Relaxed crystal structures

TbS (Pm-3m), relaxed in r2SCAN:
{"group": "Pm-3m", "cell": {"a": 3.41}, "sites": [["Tb", "1a", 0, 0, 0], ["S", "1b", 0.5, 0.5, 0.5]]}

TbS (Pm-3m), relaxed in PBEsol:
{"group": "Pm-3m", "cell": {"a": 3.363}, "sites": [["Tb", "1a", 0, 0, 0], ["S", "1b", 0.5, 0.5, 0.5]]}

YS (Pm-3m), relaxed in r2SCAN:
{"group": "Pm-3m", "cell": {"a": 3.415}, "sites": [["Y", "1a", 0, 0, 0], ["S", "1b", 0.5, 0.5, 0.5]]}

TbSb (Pm-3m), relaxed in r2SCAN:
{"group": "Pm-3m", "cell": {"a": 3.8}, "sites": [["Tb", "1a", 0, 0, 0], ["Sb", "1b", 0.5, 0.5, 0.5]]}
